Relaxed structures from a DFT study of a free-standing 0.94 nm thick (110) film of Rh (Fm-3m); 7 atomic layers

They can include metastable forms, forms that only their symmetry keeps from distorting, and reference structures, such as a clean host or a free molecule. Many lattices were held, and may come from another functional.

A film (7 Rh atoms), relaxed in PBEsol:
7
Lattice="2.6902 0 0 0 3.8045 0 0 0 23.1" pbc="T T F"
Rh 0 0 7.678
Rh 1.345 1.902 8.858
Rh 0 0 10.245
Rh 1.345 1.902 11.55
Rh 0 0 12.855
Rh 1.345 1.902 14.242
Rh 0 0 15.422

A film (7 Rh atoms, spin-polarized), relaxed in r2SCAN:
7
Lattice="2.6902 0 0 0 3.8045 0 0 0 23.1" pbc="T T F"
Rh 0 0 7.613
Rh 1.345 1.902 8.807
Rh 0 0 10.236
Rh 1.345 1.902 11.55
Rh 0 0 12.863
Rh 1.345 1.902 14.293
Rh 0 0 15.487
